Pt4GaSn (P4/mmm)

Pt4GaSn was built from Pt4GaSi (P4/mmm; itself a constructed crystal) by replacing Si by Sn.

How was it computed?
Structure relaxed by r2SCAN in our DFT code. Relaxed separately: the hybrid HSE06 (our DFT code).

Computing times, on virtual CPUs of a shared AMD EPYC server
Method | k-points | One run
r2SCAN (our DFT code) | 9×9×6 | 48 s on 1 CPU
MS-PBEl (VASP) | 9×9×6 | not given
LAK (VASP) | 9×9×6 | not given
HSE06 (our DFT code) | 7×7×5 | 36 s on 4 CPUs
HSE12s+SOC (our DFT code) | 7×7×5 | 82 s on 12 CPUs
One run is the wall time to compute the 6-atom cell from scratch, at fixed geometry with those k-points, plus any analysis of its bands, orbitals and charges, which differs between methods.

The plasma energy is the unscreened one, from the bands' slopes on the Fermi surface, which was sampled on a fine grid of its own, and not on the k-mesh. It is not the plasmon's energy, which is shifted by transitions between bands. Among metals that have been measured, Drude fits to optical data mostly come within 10% of such values for simple and noble metals. They are up to about 40% lower for transition metals and their compounds, and lower still for strongly correlated ones. The mean over directions is a root mean square. Spin-orbit coupling can matter with Pt: in tests on metals with 5d elements, it lowered the plasma energy by 5% typically and 17% at most. The resistivity is only the part that phonons cause in a perfect, ordered crystal, by the Boltzmann equation with harmonic phonons and no thermal expansion. In tests, half of 74 compounds measured 1.1 to 2 times r2SCAN's value, or 1.2 to 2.1 times PBEsol's, in part from their defects. A quarter measured more, carbides often several times as much, and a few about a third less than was computed. Spin-orbit coupling is left out, and can matter with Pt: in tests with Ta, W, Re, Ir and Pt, leaving it out put the resistivity 4 to 36% low. The mean over directions is the inverse of the mean conductivity, and is near a polycrystal's value. HSE06 tends to make a metal's bands too wide and its moments too large, so a GGA is often nearer to measurement.

Where are the atoms?
The crystal is tetragonal (P4/mmm). Its primitive cell in JSON:
{"lattice_angstrom": [[3.9692, 0.0, 0.0], [0.0, 3.9692, 0.0], [0.0, 0.0, 6.8278]], "species": ["Sn", "Ga", "Pt", "Pt", "Pt", "Pt"], "fractional": [[0.5, 0.5, 0.5], [0.0, 0.0, 0.0], [0.0, 0.5, 0.2311], [0.0, 0.5, 0.7689], [0.5, 0.0, 0.2311], [0.5, 0.0, 0.7689]]}

What does the calculation predict?
Property | r2SCAN | HSE06
Formation energy (eV/atom) | −0.465 | −0.559
Volume per atom (Å³) | 17.93 | 17.80
Resistivity from phonons at 300 K (mean over directions), in μΩ cm | 4.97 | n/a
Drude plasma energy (mean over directions), in eV | 7.62 | n/a

It has no band gap in r2SCAN. It has none in HSE06 or HSE12s+SOC either. Local-orbital PBEsol in the program SIESTA disagrees on the formation energy, giving −0.300 eV/atom.

What is known of its stability?
At 0 K, r2SCAN finds no imaginary vibration in a supercell of 108 atoms, though HSE06 finds almost no stiffness against one strain.